Relaxed structures from a DFT study of an O vacancy in amorphous In-Ga-Zn oxide (In:Ga:Zn = 4:1:1)

They can include metastable forms and reference structures, such as a clean host or a free molecule. Learned potentials proposed many of the starting structures, and made any amorphous part.

A periodic cell (Ga12In48O101Zn12, charge +2), relaxed in HSE06:
173
Lattice="13.1748 0 0 0 13.1748 0 0 0 13.1748" pbc="T T T"
In 1.182 4.164 0.142
In 8.793 4.849 0.205
O 1.923 10.663 0.204
O 10.084 3.101 0.275
O 2.075 2.139 0.417
Ga 11.398 10.081 0.458
In 4.519 4.904 0.629
Ga 1.223 6.968 0.628
O 12.625 8.649 0.618
O 9.629 9.974 0.72
Zn 9.586 1.209 0.882
O 2.517 5.552 1.017
O 9.915 6.734 1.006
Zn 0.721 12.054 0.952
In 5.595 12.516 0.97
Ga 6.478 2.318 1.316
O 3.904 8.566 1.449
In 11.719 2.884 1.592
O 7.556 8.388 1.649
Ga 3.022 10.172 1.647
O 7.599 12.031 1.586
O 12.334 10.954 1.803
O 5.425 3.65 2.046
O 11.174 0.932 2.054
O 0.37 3.698 2.086
O 4.437 11.259 2.112
O 8.208 1.929 2.189
O 8.181 5.059 2.289
O 4.91 6.294 2.282
O 1.298 7.686 2.27
Ga 0.226 9.269 2.409
O 0.914 0.039 2.514
O 5.801 0.849 2.533
In 8.508 10.309 2.499
In 5.694 8.269 2.569
In 1.404 2.024 2.672
In 8.995 6.969 2.869
O 1.685 10.377 2.894
In 2.996 6.863 3.102
In 11.621 12.454 3.142
In 6.348 5.091 3.228
Zn 8.96 3.507 3.312
O 10.835 3.657 3.258
In 7.887 0.23 3.374
O 3.243 2.343 3.452
O 9.553 11.988 3.619
O 6.578 9.862 3.652
O 9.346 8.854 3.759
Ga 4.6 1.153 3.886
O 12.631 8.768 3.98
O 6.913 7.004 4.155
In 5.166 11.24 4.217
In 1.598 12.191 4.218
O 3.735 12.745 4.37
O 10.06 6.132 4.476
O 4.135 8.107 4.467
O 0.368 2.347 4.575
O 2.425 5.575 4.591
O 12.731 11.753 4.715
In 12.145 3.815 4.755
O 6.554 12.669 4.777
In 3.473 3.767 4.905
O 5.224 4.877 4.974
In 11.604 7.302 4.964
O 8.238 3.915 5.06
In 7.737 8.763 5.123
O 5.303 2.191 5.243
O 8.684 0.883 5.473
Zn 9.311 12.139 5.594
In 0.064 9.932 5.671
O 2.055 10.638 5.71
O 12.583 5.558 5.843
In 5.395 6.781 5.823
O 1.816 0.366 5.887
Zn 6.488 3.749 5.957
Zn 8.862 5.673 6.04
O 8.226 10.547 6.147
Ga 1.15 2.007 6.224
In 3.151 8.936 6.213
O 4.731 10.817 6.268
In 6.594 0.833 6.411
O 2.15 3.597 6.447
O 11.621 8.759 6.432
In 1.568 5.811 6.528
In 9.304 2.592 6.578
O 11.384 3.001 6.556
O 8.889 7.656 6.604
O 1.103 7.901 6.611
O 6.228 8.578 6.719
In 3.385 12.448 6.687
O 6.839 5.697 7.137
O 3.776 6.976 7.115
O 10.481 11.61 7.147
In 9.796 9.489 7.218
O 7.231 2.663 7.414
O 4.832 0.502 7.525
In 6.509 10.656 7.472
O 9.46 4.53 7.625
In 11.679 4.74 7.807
O 0.491 1.965 7.934
O 0.337 10.212 7.933
O 7.367 12.681 7.928
In 7.416 7.574 8.164
In 12.729 8.114 8.217
O 9.811 1.252 8.368
O 3.248 9.264 8.36
Zn 9.216 12.483 8.409
O 0.725 5.361 8.455
O 2.485 12.163 8.526
Zn 4.332 1.904 8.648
O 11.326 6.582 8.64
In 7.622 4.326 8.736
In 11.9 11.28 8.668
In 11.857 1.573 8.815
Ga 4.048 7.677 8.846
O 8.227 9.483 8.772
Ga 1.96 10.432 8.841
O 11.066 9.367 8.947
O 3.267 3.307 9.13
In 1.198 3.438 9.302
O 5.755 11.255 9.365
O 12.018 3.556 9.579
O 12.642 12.912 9.634
Ga 6.38 12.991 9.57
O 8.141 6.285 9.656
O 5.756 7.924 9.659
O 3.203 6.498 9.897
O 10.164 11.74 10.016
O 5.539 1.356 10.072
Ga 9.039 1.431 10.12
O 5.949 4.525 10.13
In 1.593 13.035 10.146
In 10.106 6.508 10.241
O 0.257 8.159 10.179
O 8.267 3.047 10.352
In 9.643 9.75 10.407
O 1.089 1.78 10.65
In 3.833 4.633 10.599
In 1.247 6.469 10.59
O 1.556 10.837 10.599
O 7.922 0.065 10.652
O 10.749 1.437 10.855
In 5.981 9.991 10.94
In 6.408 6.372 11.017
O 1.696 4.563 11.218
In 6.363 2.711 11.416
In 11.148 3.372 11.535
O 10.235 8.085 11.582
In 11.411 12.667 11.564
O 4.169 9.586 11.682
O 7.954 9.807 11.692
O 2.993 13.113 11.747
O 10.418 5.256 11.817
In 0.582 9.48 11.867
O 11.905 10.588 11.942
Zn 3.192 11.217 11.892
O 4.358 3.429 12.231
O 4.712 6.283 12.251
O 1.877 7.822 12.319
O 6.085 11.661 12.321
Ga 0.784 1.494 12.425
Zn 3.756 1.54 12.533
O 7.716 6.45 12.526
In 8.118 11.866 12.518
O 0.007 13.06 12.619
Zn 3.831 7.982 12.656
O 12.724 2.862 12.78
O 9.813 12.858 12.921
O 13.129 5.927 12.987
O 5.669 1.231 13.147
O 7.218 3.462 13.127
Zn 11.459 6.809 13.096
In 8.668 8.204 13.077

A periodic cell (Ga12In48O101Zn12, charge +2), relaxed in r2SCAN:
173
Lattice="13.1748 0 0 0 13.1748 0 0 0 13.1748" pbc="T T T"
Zn 9.19 1.939 0.2
In 8.999 4.931 0.202
O 1.877 10.623 0.167
Ga 1.307 6.885 0.533
Ga 11.33 10.102 0.541
In 5.369 12.509 0.502
O 10.432 3.376 0.606
In 4.386 4.686 0.636
O 12.591 8.684 0.556
In 0.747 4.078 0.738
O 9.56 9.995 0.831
O 1.838 2.198 0.91
O 9.915 6.779 1.012
Zn 0.719 12.01 0.995
O 2.393 5.356 1.071
Ga 6.657 2.102 1.247
O 3.807 8.342 1.353
Ga 3.061 10.021 1.535
O 7.447 8.246 1.631
O 5.558 3.454 1.845
O 12.408 10.88 1.837
O 4.58 11.021 1.784
O 5.527 0.792 2.071
O 8.052 4.997 2.146
O 8.331 2.02 2.196
In 11.281 2.514 2.215
O 1.201 7.541 2.215
O 4.781 6.027 2.306
Ga 0.198 9.118 2.381
O 13.067 3.476 2.64
In 5.542 8.081 2.563
In 8.495 10.213 2.641
O 7.42 12.027 2.614
O 10.944 0.592 2.66
O 0.784 13.021 2.726
In 8.746 6.882 2.775
In 1.347 1.824 2.943
O 1.757 10.174 2.868
In 8.873 0.262 3.143
In 2.834 6.621 3.114
In 6.202 4.813 3.289
Zn 8.9 3.729 3.368
Ga 4.544 1.289 3.527
In 11.929 12.13 3.451
O 3.187 2.522 3.558
O 6.443 9.68 3.645
In 5.573 11.562 3.643
O 9.289 8.644 3.833
O 9.9 11.614 3.802
O 12.351 8.738 3.859
O 3.889 12.762 3.882
O 10.566 3.102 4.168
O 6.797 6.834 4.168
In 1.963 11.898 4.183
O 9.819 5.91 4.328
O 4.146 7.783 4.346
O 1.821 5.401 4.445
O 7.599 4.056 4.771
O 5.657 1.73 4.91
In 12.481 3.943 4.858
In 11.022 7.464 4.876
O 0.713 2.389 4.966
O 4.728 4.573 5.041
O 13.149 11.485 4.987
In 7.533 8.678 5.132
In 2.753 3.701 5.202
O 8.692 0.77 5.322
In 0.134 9.548 5.602
Zn 9.362 12.031 5.627
O 2.186 0.337 5.689
O 1.556 8.136 5.729
O 2.944 10.777 5.692
Zn 6.087 3.419 5.829
Zn 8.503 5.622 5.822
In 5.238 6.491 5.757
O 5.718 11.896 5.831
O 12.301 5.782 5.854
O 8.241 10.477 5.985
In 3.496 8.875 6.092
In 9.734 2.466 6.18
In 6.693 0.649 6.315
Ga 0.749 1.138 6.404
In 1.325 6.235 6.443
O 8.811 7.655 6.528
O 11.562 8.672 6.515
O 5.902 8.731 6.638
In 3.725 12.489 6.636
O 11.703 3.072 6.723
O 12.359 0.288 6.86
O 1.639 4.213 6.878
O 6.758 5.808 7.03
O 3.706 6.91 7.117
O 9.307 4.322 7.181
In 9.718 9.509 7.3
O 10.283 11.628 7.255
In 6.643 10.74 7.437
O 6.601 2.695 7.531
O 4.996 0.548 7.739
In 11.404 4.974 7.726
O 0.43 10.063 7.822
In 12.221 11.632 7.944
O 7.493 12.728 7.913
O 9.823 1.346 8.132
In 7.27 7.673 8.088
O 0.971 1.658 8.253
O 3.337 9.296 8.283
O 2.454 12.158 8.317
O 0.492 6.471 8.37
In 11.94 1.662 8.507
Zn 4.809 2.353 8.46
In 7.504 4.38 8.492
In 12.369 8.16 8.542
O 8.048 9.58 8.618
Zn 9.252 12.538 8.648
O 10.859 6.649 8.788
Ga 4.039 7.676 8.81
Ga 2.025 10.426 8.775
O 3.459 3.489 8.947
In 1.396 3.637 8.891
O 11.059 9.775 8.976
Ga 6.137 0.008 9.281
O 12.326 3.696 9.293
O 5.734 11.361 9.336
O 7.98 6.266 9.446
O 5.727 7.92 9.613
In 1.431 0.028 9.738
O 12.494 12.899 9.652
Ga 9.169 1.858 9.794
O 3.269 6.608 10.013
O 8.418 3.441 10.143
O 5.919 4.469 10.112
O 5.254 1.395 10.225
O 7.753 0.761 10.305
O 0.02 8.264 10.448
In 9.702 6.536 10.506
In 1.237 6.613 10.459
O 1.628 10.943 10.539
O 9.636 11.971 10.492
In 3.797 4.623 10.649
O 10.829 1.708 10.659
In 9.967 9.899 10.715
O 1.593 4.599 10.789
In 6.166 9.973 10.842
O 1.957 1.486 11.047
In 6.383 6.348 10.955
In 6.584 2.698 11.299
In 11.616 3.582 11.308
O 8.034 9.207 11.322
In 11.391 12.882 11.581
Zn 3.856 1.415 11.658
O 10.429 8.082 11.736
O 4.323 9.581 11.665
O 10.563 5.217 11.805
Zn 3.202 11.139 11.814
In 0.549 9.601 11.917
O 11.715 10.727 12.004
In 8.113 12.665 11.982
O 4.444 3.251 12.204
O 8.007 6.388 12.192
O 4.744 6.146 12.293
O 1.913 7.807 12.275
O 6.619 11.382 12.399
O 3.733 12.852 12.449
Zn 3.893 7.92 12.505
Ga 0.998 1.45 12.616
O 12.909 2.8 12.626
O 0.021 13.09 12.713
O 6.674 0.954 12.908
O 9.79 0.2 12.951
O 7.725 3.256 12.977
O 13.079 5.842 13.139
Zn 11.509 6.951 13.076
In 8.62 8.245 13.078

A periodic cell (Ga12In48O101Zn12, charge +2), relaxed in HSE06:
173
Lattice="13.1748 0 0 0 13.1748 0 0 0 13.1748" pbc="T T T"
O 13.055 5.838 0.035
Zn 9.191 1.957 0.214
In 8.999 4.936 0.199
O 1.876 10.628 0.169
Ga 1.318 6.862 0.521
In 5.373 12.524 0.5
In 4.379 4.708 0.613
O 12.596 8.694 0.567
Ga 11.335 10.105 0.555
O 10.409 3.389 0.691
In 0.712 4.077 0.787
O 1.775 2.195 0.94
O 9.57 9.976 0.857
O 2.385 5.331 1.049
O 9.899 6.779 1.005
Zn 0.706 12.014 1.002
Ga 6.642 2.113 1.241
O 3.839 8.375 1.355
Ga 3.072 10.039 1.534
O 7.447 8.242 1.626
O 5.566 3.495 1.809
O 4.584 11.047 1.785
O 12.407 10.878 1.852
O 5.495 0.821 2.045
O 8.045 5.018 2.136
O 8.307 1.999 2.201
O 1.242 7.559 2.189
In 11.263 2.505 2.259
O 4.765 6.046 2.3
Ga 0.215 9.114 2.387
In 5.554 8.087 2.564
In 8.498 10.221 2.649
O 10.934 0.591 2.695
O 13.047 3.452 2.676
O 7.421 12.028 2.668
In 8.743 6.889 2.768
O 0.786 13.016 2.751
O 1.765 10.181 2.861
In 1.337 1.81 2.968
In 2.849 6.656 3.115
In 8.868 0.262 3.171
Zn 8.859 3.703 3.338
In 6.193 4.843 3.261
Ga 4.535 1.266 3.531
In 11.928 12.124 3.455
O 3.172 2.493 3.59
O 6.451 9.677 3.643
In 5.566 11.542 3.657
O 9.277 8.65 3.825
O 9.907 11.621 3.815
O 12.372 8.705 3.863
O 3.89 12.743 3.876
O 10.528 3.1 4.184
O 6.792 6.847 4.164
In 1.966 11.881 4.196
O 9.816 5.941 4.323
O 1.836 5.433 4.425
O 4.152 7.794 4.353
O 7.571 4.078 4.734
O 5.668 1.703 4.896
In 12.444 3.895 4.876
In 10.999 7.486 4.869
O 0.703 2.377 4.985
O 4.73 4.589 5.026
O 13.149 11.457 4.968
In 7.537 8.683 5.136
In 2.761 3.747 5.171
O 8.68 0.768 5.332
In 0.114 9.54 5.615
Zn 9.367 12.025 5.644
O 2.187 0.299 5.706
O 1.542 8.141 5.735
O 2.968 10.764 5.691
Zn 6.085 3.404 5.785
Zn 8.49 5.62 5.798
In 5.251 6.497 5.751
O 5.711 11.881 5.842
O 12.283 5.732 5.859
O 8.251 10.47 5.993
In 3.477 8.861 6.1
In 9.71 2.444 6.189
In 6.668 0.628 6.314
Ga 0.76 1.12 6.41
In 1.261 6.237 6.399
O 8.818 7.663 6.524
O 11.555 8.658 6.516
O 5.936 8.742 6.647
O 11.668 3.043 6.72
In 3.72 12.462 6.661
O 12.382 0.266 6.883
O 1.673 4.243 6.854
O 6.767 5.819 7.022
O 3.76 6.943 7.116
O 9.283 4.301 7.164
In 9.716 9.506 7.307
O 10.288 11.616 7.278
In 6.657 10.728 7.441
O 6.58 2.708 7.503
O 4.995 0.525 7.747
In 11.349 4.946 7.704
O 0.414 10.08 7.825
O 7.494 12.719 7.888
In 12.212 11.628 7.971
O 9.828 1.341 8.135
In 7.287 7.67 8.086
O 0.965 1.668 8.252
O 0.537 6.546 8.339
O 3.32 9.294 8.291
O 2.456 12.151 8.342
In 11.937 1.654 8.494
Zn 4.823 2.342 8.462
In 7.477 4.383 8.476
In 12.354 8.146 8.555
O 8.058 9.568 8.612
Zn 9.238 12.528 8.669
In 1.405 3.652 8.843
O 10.889 6.599 8.816
Ga 4.076 7.698 8.806
Ga 2.007 10.42 8.787
O 3.45 3.45 8.957
O 11.046 9.74 8.984
O 12.33 3.697 9.244
Ga 6.161 0.002 9.277
O 5.78 11.356 9.35
O 7.993 6.255 9.437
O 5.757 7.923 9.614
In 1.423 0.038 9.727
O 12.5 12.9 9.661
Ga 9.17 1.851 9.794
O 3.314 6.618 10.004
O 8.354 3.4 10.11
O 5.907 4.49 10.105
O 5.299 1.403 10.223
O 7.791 0.699 10.275
In 1.287 6.654 10.397
O 0.039 8.271 10.445
In 9.703 6.518 10.514
O 1.62 10.929 10.549
O 9.664 11.953 10.51
O 10.838 1.729 10.639
In 3.79 4.624 10.619
O 1.589 4.64 10.707
In 9.986 9.891 10.733
In 6.387 6.351 10.948
In 6.189 9.997 10.873
O 1.95 1.442 11.075
In 11.658 3.601 11.246
In 6.573 2.73 11.303
O 8.053 9.244 11.348
Zn 3.864 1.414 11.635
In 11.388 12.882 11.582
O 10.426 8.063 11.731
O 4.351 9.591 11.668
O 10.528 5.157 11.783
Zn 3.201 11.138 11.808
In 0.555 9.59 11.925
O 11.722 10.723 12.021
In 8.122 12.678 11.983
O 4.432 3.272 12.179
O 8.01 6.397 12.179
O 4.765 6.16 12.295
O 1.916 7.792 12.27
O 6.644 11.404 12.427
O 3.772 12.846 12.425
Zn 3.902 7.933 12.51
Ga 0.967 1.468 12.622
O 12.928 2.857 12.588
O 13.152 13.122 12.748
O 9.791 0.225 12.928
O 6.681 0.975 12.901
O 7.731 3.271 12.963
Zn 11.511 6.973 13.111
In 8.62 8.243 13.079

A periodic cell (Ga12In48O101Zn12, charge +2), relaxed in r2SCAN:
173
Lattice="13.1748 0 0 0 13.1748 0 0 0 13.1748" pbc="T T T"
In 1.161 4.1 0.142
O 1.97 10.638 0.109
In 8.935 4.992 0.16
O 10.174 3.159 0.353
Ga 1.375 6.935 0.513
Ga 11.399 10.115 0.521
In 4.603 4.684 0.638
O 12.635 8.686 0.611
O 2.048 2.151 0.671
O 9.633 9.985 0.767
In 5.423 12.634 0.78
O 7.269 11.633 0.909
Zn 9.685 1.115 0.975
O 2.547 5.443 0.985
O 9.938 6.814 0.995
Ga 6.882 2.5 1.099
Zn 0.755 11.937 1.083
O 3.876 8.469 1.352
O 7.416 8.354 1.563
Ga 3.031 10.098 1.576
In 11.655 2.889 1.797
O 12.297 10.945 1.889
O 5.556 3.362 2.038
O 8.329 1.936 2.114
O 4.314 11.289 2.084
O 11.234 0.914 2.211
O 8.192 5.092 2.197
O 1.299 7.568 2.192
O 0.306 3.728 2.307
O 4.88 6.057 2.293
Ga 0.201 9.104 2.382
In 8.287 10.413 2.384
In 5.558 8.168 2.582
O 0.894 13.152 2.636
O 5.774 0.351 2.669
In 1.482 1.955 2.711
In 8.782 7.092 2.745
O 1.605 10.307 2.773
In 2.905 6.574 3.052
In 11.45 12.333 3.22
In 6.351 4.85 3.305
O 3.324 2.521 3.505
O 9.319 12.078 3.495
Zn 9.323 4.226 3.589
O 6.442 9.915 3.57
In 7.75 0.745 3.662
O 11.033 3.501 3.717
O 9.202 8.927 3.726
Ga 4.67 1.346 3.767
O 12.605 8.568 3.946
In 5.265 11.598 4.007
O 6.767 6.986 4.085
In 1.555 11.999 4.219
O 4.039 7.897 4.343
O 9.806 6.117 4.357
O 3.654 12.982 4.442
In 12.821 4.255 4.541
O 1.841 5.467 4.489
O 6.077 1.982 4.774
O 0.885 2.529 4.77
O 7.787 4.231 4.778
O 12.596 11.501 4.841
O 4.843 4.646 4.994
In 11.205 7.423 4.986
O 6.912 12.516 5.005
In 2.896 3.741 5.111
In 7.539 8.77 5.064
Zn 8.978 12.033 5.475
O 8.809 1.042 5.563
In 0.254 9.494 5.646
O 2.134 10.441 5.57
In 5.241 6.57 5.721
O 12.464 5.872 5.836
Zn 6.306 3.663 5.925
Zn 8.644 5.636 5.997
O 1.279 0.006 6.064
In 3.682 9.13 6.133
O 8.069 10.441 6.206
O 4.764 11.021 6.157
Ga 0.381 1.682 6.373
In 10.146 2.318 6.438
O 11.473 8.866 6.432
In 6.732 0.872 6.527
O 12.086 3.248 6.5
O 8.745 7.665 6.541
O 5.881 8.503 6.538
In 3.335 12.659 6.578
In 1.491 6.094 6.682
O 11.878 0.82 6.765
O 1.962 4.055 6.878
In 12.385 12.018 6.95
O 6.764 5.648 7.027
O 3.586 6.956 7.005
O 0.905 8.018 6.99
O 10.287 11.605 7.028
O 4.746 0.796 7.239
O 9.496 4.221 7.283
In 9.632 9.529 7.276
In 6.397 10.801 7.488
O 6.577 2.747 7.606
In 11.731 4.852 7.802
O 0.223 10.417 7.848
In 7.197 7.525 8.031
O 7.373 12.733 8.084
O 0.823 1.716 8.258
O 3.31 9.292 8.304
O 9.752 1.263 8.43
Zn 4.73 2.29 8.449
In 12.431 8.264 8.356
O 2.611 12.102 8.409
Zn 9.347 12.454 8.489
In 7.685 4.23 8.611
O 0.56 5.552 8.63
O 11.141 6.567 8.672
Ga 1.913 10.411 8.717
Ga 3.853 7.583 8.773
O 7.585 9.495 8.751
In 11.863 1.52 8.909
In 1.379 3.619 8.987
O 10.575 9.079 9.013
O 3.381 3.298 9.213
O 8.102 6.197 9.439
O 12.11 3.493 9.544
O 5.561 11.372 9.472
In 1.439 0.005 9.648
O 5.602 7.68 9.551
O 12.566 12.864 9.629
Ga 6.29 13.031 9.665
O 3.044 6.45 9.881
O 5.309 1.331 10.143
O 5.926 4.417 10.066
Ga 9.051 1.433 10.168
O 8.284 3.064 10.312
In 9.929 6.652 10.309
O 0.133 8.239 10.261
O 9.854 11.928 10.324
In 6.232 9.66 10.458
O 1.754 10.862 10.532
In 1.067 6.429 10.62
In 3.803 4.635 10.71
In 10.146 9.944 10.744
O 7.739 0.257 10.817
O 10.737 1.48 10.942
In 6.434 6.207 10.953
O 1.977 1.338 11.078
O 1.66 4.47 11.197
In 6.437 2.694 11.391
In 11.53 12.72 11.547
In 11.273 3.412 11.565
O 8.045 9.938 11.595
Zn 3.86 1.35 11.722
O 10.383 8.112 11.738
Zn 3.371 11.072 11.745
O 10.494 5.285 11.773
In 0.681 9.561 11.838
O 4.643 9.571 11.753
O 11.881 10.59 11.95
O 4.388 3.232 12.227
O 4.74 6.138 12.235
O 7.979 6.593 12.169
O 2 7.845 12.237
In 8.305 11.983 12.314
O 4.124 12.718 12.36
Zn 3.988 7.952 12.55
Ga 0.95 1.342 12.606
O 0.076 12.959 12.742
O 12.82 2.721 12.784
O 0.011 5.965 12.878
O 7.174 3.871 13.003
In 8.628 8.342 13.034
O 10.019 12.807 13.049
O 6.399 1.215 13.068
Zn 11.517 6.944 13.072

A periodic cell (Ga12In48O101Zn12, charge +2), relaxed in HSE06:
173
Lattice="13.1748 0 0 0 13.1748 0 0 0 13.1748" pbc="T T T"
In 1.155 4.097 0.134
O 1.969 10.629 0.098
In 8.944 4.992 0.171
O 10.199 3.155 0.384
Ga 1.374 6.92 0.513
Ga 11.401 10.111 0.525
In 4.571 4.709 0.64
O 12.626 8.681 0.635
O 2.039 2.165 0.677
O 9.633 9.976 0.748
In 5.436 12.637 0.787
O 7.274 11.633 0.881
Zn 9.692 1.101 0.995
O 2.534 5.43 0.982
O 9.925 6.827 0.984
Ga 6.865 2.507 1.091
Zn 0.753 11.934 1.099
O 3.899 8.504 1.342
O 7.411 8.361 1.538
Ga 3.039 10.12 1.566
In 11.66 2.87 1.816
O 12.281 10.947 1.895
O 5.568 3.424 2.013
O 8.294 1.901 2.101
O 4.321 11.303 2.087
O 11.235 0.905 2.244
O 8.194 5.133 2.191
O 1.335 7.587 2.177
O 0.299 3.686 2.338
O 4.864 6.086 2.285
Ga 0.218 9.102 2.383
In 8.273 10.416 2.358
In 5.566 8.184 2.569
O 0.954 13.157 2.647
O 5.766 0.356 2.677
In 1.495 1.956 2.716
In 8.786 7.126 2.736
O 1.601 10.329 2.748
In 2.919 6.612 3.066
In 11.417 12.309 3.219
In 6.352 4.895 3.284
O 3.319 2.498 3.539
O 9.307 12.074 3.49
Zn 9.319 4.276 3.589
O 6.434 9.927 3.557
In 7.725 0.776 3.683
O 11.011 3.517 3.697
O 9.155 8.96 3.697
Ga 4.66 1.319 3.797
O 12.645 8.56 3.956
In 5.274 11.599 4.004
O 6.763 7.008 4.069
In 1.556 11.988 4.223
O 4.056 7.923 4.338
O 9.815 6.165 4.352
O 1.891 5.508 4.497
O 3.671 12.957 4.46
In 12.765 4.175 4.587
O 6.074 1.975 4.778
O 0.878 2.525 4.811
O 7.773 4.27 4.758
O 12.591 11.507 4.829
O 4.853 4.668 4.973
In 11.289 7.37 4.976
O 6.905 12.533 5.01
In 2.908 3.779 5.086
In 7.524 8.781 5.053
O 2.134 10.404 5.539
Zn 8.944 12.03 5.461
O 8.791 1.065 5.58
In 5.236 6.58 5.711
In 0.263 9.482 5.667
O 12.487 5.822 5.829
Zn 6.308 3.675 5.901
Zn 8.626 5.658 5.998
In 3.705 9.14 6.125
O 1.315 13.162 6.054
O 8.057 10.433 6.21
O 4.774 11.025 6.174
Ga 0.407 1.628 6.385
O 11.47 8.83 6.406
In 6.72 0.878 6.538
In 10.099 2.317 6.506
O 12.013 3.235 6.533
O 8.711 7.678 6.54
O 5.875 8.502 6.524
In 3.353 12.654 6.587
In 1.493 6.095 6.662
O 11.914 0.799 6.809
O 2.017 4.086 6.865
In 12.348 11.992 6.914
O 6.743 5.667 7.025
O 3.581 6.975 6.986
O 0.854 7.986 7.005
O 10.269 11.599 7.007
O 4.737 0.809 7.229
In 9.641 9.512 7.229
O 9.454 4.226 7.298
In 6.407 10.81 7.497
O 6.565 2.763 7.586
In 11.716 4.837 7.843
O 0.224 10.433 7.812
In 7.181 7.532 8.025
O 7.374 12.742 8.086
O 0.839 1.74 8.261
O 3.282 9.288 8.281
In 12.408 8.243 8.364
O 2.598 12.113 8.407
O 9.772 1.241 8.452
Zn 4.745 2.285 8.466
Zn 9.357 12.431 8.503
In 7.653 4.239 8.606
O 0.55 5.525 8.619
O 11.122 6.556 8.704
O 7.56 9.489 8.746
Ga 1.904 10.422 8.706
Ga 3.851 7.589 8.754
In 11.875 1.52 8.926
In 1.425 3.64 8.932
O 10.61 9.152 8.962
O 3.392 3.296 9.231
O 8.083 6.199 9.429
O 5.594 7.682 9.544
O 5.584 11.377 9.474
In 1.456 0.033 9.643
O 12.055 3.483 9.554
O 12.599 12.913 9.695
Ga 6.314 13.029 9.684
O 3.047 6.442 9.852
O 5.92 4.436 10.076
O 5.339 1.331 10.152
Ga 9.048 1.424 10.181
O 8.24 3.031 10.271
In 9.895 6.59 10.333
O 0.134 8.221 10.256
O 9.886 11.897 10.335
In 6.238 9.663 10.45
O 1.757 10.837 10.52
In 1.086 6.431 10.596
In 3.799 4.642 10.716
In 10.177 9.917 10.731
O 7.766 0.214 10.829
In 6.425 6.222 10.949
O 10.719 1.473 10.966
O 2.011 1.296 11.109
O 1.664 4.497 11.197
In 6.429 2.721 11.393
In 11.271 3.388 11.586
O 8.06 9.92 11.576
In 11.536 12.714 11.567
O 10.375 8.086 11.704
O 4.651 9.562 11.725
Zn 3.378 11.068 11.739
Zn 3.896 1.341 11.758
O 10.469 5.242 11.781
In 0.694 9.553 11.826
O 11.896 10.57 11.956
O 4.393 3.26 12.23
O 4.743 6.144 12.233
O 7.98 6.587 12.152
O 1.987 7.831 12.235
In 8.342 11.94 12.307
O 4.141 12.698 12.378
Ga 0.959 1.337 12.612
Zn 3.983 7.964 12.551
O 12.839 2.722 12.764
O 0.061 12.974 12.777
O 13.173 5.95 12.922
O 7.235 3.841 12.989
In 8.629 8.332 13.018
O 6.33 1.244 13.067
Zn 11.522 6.957 13.09
O 10.023 12.796 13.053
